Relaxed crystal structures

CaMgSiO4 (Pnma), relaxed in r2SCAN:
{"group": "Pnma", "cell": {"a": 11.091, "b": 6.366, "c": 4.815}, "sites": [["Ca", "4c", 0.2236, 0.25, 0.4777], ["Mg", "4a", 0, 0, 0], ["Si", "4c", 0.4194, 0.25, 0.911], ["O", "4c", 0.0518, 0.25, 0.7476], ["O", "4c", 0.4232, 0.25, 0.2469], ["O", "8d", 0.1469, 0.5448, 0.2723]]}

Ca5TiSn4(BO3)10 (P-1), relaxed in r2SCAN:
{"group": "P-1", "cell": {"a": 4.857, "b": 6.029, "c": 18.91, "alpha": 96.89, "beta": 97.36, "gamma": 90.03}, "sites": [["Ca", "1a", 0, 0, 0], ["Ca", "2i", 0.2019, 0.8021, 0.4006], ["Ca", "2i", 0.4033, 0.6017, 0.8044], ["Ti", "1e", 0.5, 0.5, 0], ["Sn", "2i", 0.1039, 0.9011, 0.1995], ["Sn", "2i", 0.3016, 0.6986, 0.6014], ["B", "2i", 0.0437, 0.4754, 0.0936], ["B", "2i", 0.1499, 0.3299, 0.3028], ["B", "2i", 0.247, 0.2733, 0.4955], ["B", "2i", 0.3483, 0.1271, 0.7051], ["B", "2i", 0.4464, 0.076, 0.8976], ["O", "2i", 0.0333, 0.414, 0.8442], ["O", "2i", 0.0569, 0.1623, 0.443], ["O", "2i", 0.0681, 0.1418, 0.7092], ["O", "2i", 0.1303, 0.6539, 0.693], ["O", "2i", 0.1578, 0.633, 0.9565], ["O", "2i", 0.1601, 0.3848, 0.5564], ["O", "2i", 0.242, 0.2165, 0.2429], ["O", "2i", 0.2537, 0.9625, 0.8462], ["O", "2i", 0.2755, 0.9493, 0.1083], ["O", "2i", 0.3201, 0.4578, 0.0848], ["O", "2i", 0.3374, 0.4409, 0.356], ["O", "2i", 0.366, 0.1983, 0.9574], ["O", "2i", 0.4406, 0.0143, 0.6452], ["O", "2i", 0.4653, 0.7611, 0.2416], ["O", "2i", 0.474, 0.7444, 0.5099]]}

Ca2AlTiSi2O9F (P1), relaxed in r2SCAN:
{"group": "P1", "cell": {"a": 5.358, "b": 5.423, "c": 7.043, "alpha": 104.78, "beta": 104.12, "gamma": 105.8}, "sites": [["Ca", "1a", 0, 0, 0], ["Ca", "1a", 0.3387, 0.6746, 0.5297], ["Al", "1a", 0.6697, 0.3357, 0.7703], ["Ti", "1a", 0.6754, 0.3291, 0.2452], ["Si", "1a", 0.3473, 0.6474, 0.0104], ["Si", "1a", 0.9886, 0.0255, 0.5226], ["O", "1a", 0.0405, 0.5762, 0.8498], ["O", "1a", 0.2966, 0.0979, 0.6802], ["O", "1a", 0.3574, 0.4466, 0.1506], ["O", "1a", 0.4187, 0.9559, 0.1724], ["O", "1a", 0.5619, 0.6423, 0.8804], ["O", "1a", 0.7423, 0.2687, 0.0132], ["O", "1a", 0.772, 0.0322, 0.6495], ["O", "1a", 0.9148, 0.7136, 0.3686], ["O", "1a", 0.983, 0.2259, 0.3832], ["F", "1a", 0.5948, 0.4032, 0.5255]]}

Ca2AlSnSi2O9F (P1), relaxed in r2SCAN:
{"group": "P1", "cell": {"a": 5.36, "b": 5.49, "c": 7.152, "alpha": 104.81, "beta": 103.24, "gamma": 106.22}, "sites": [["Ca", "1a", 0, 0, 0], ["Ca", "1a", 0.3277, 0.683, 0.5883], ["Al", "1a", 0.6681, 0.3362, 0.8029], ["Sn", "1a", 0.6692, 0.3342, 0.2766], ["Si", "1a", 0.3436, 0.6486, 0.0361], ["Si", "1a", 0.9824, 0.0309, 0.5494], ["O", "1a", 0.0474, 0.5739, 0.8629], ["O", "1a", 0.2831, 0.1091, 0.7152], ["O", "1a", 0.3457, 0.4505, 0.1743], ["O", "1a", 0.3972, 0.9497, 0.1919], ["O", "1a", 0.5703, 0.6449, 0.9153], ["O", "1a", 0.7529, 0.2569, 0.0261], ["O", "1a", 0.7514, 0.0295, 0.6633], ["O", "1a", 0.9273, 0.7252, 0.4041], ["O", "1a", 0.9875, 0.2344, 0.4174], ["F", "1a", 0.5854, 0.4091, 0.5557]]}

SrCaSiO4 (Pnma), relaxed in r2SCAN:
{"group": "Pnma", "cell": {"a": 11.733, "b": 7.017, "c": 5.085}, "sites": [["Ca", "4a", 0, 0, 0], ["Sr", "4c", 0.2196, 0.25, 0.4757], ["Si", "4c", 0.412, 0.25, 0.9195], ["O", "4c", 0.0397, 0.25, 0.7193], ["O", "4c", 0.419, 0.25, 0.2393], ["O", "8d", 0.1531, 0.5623, 0.2967]]}
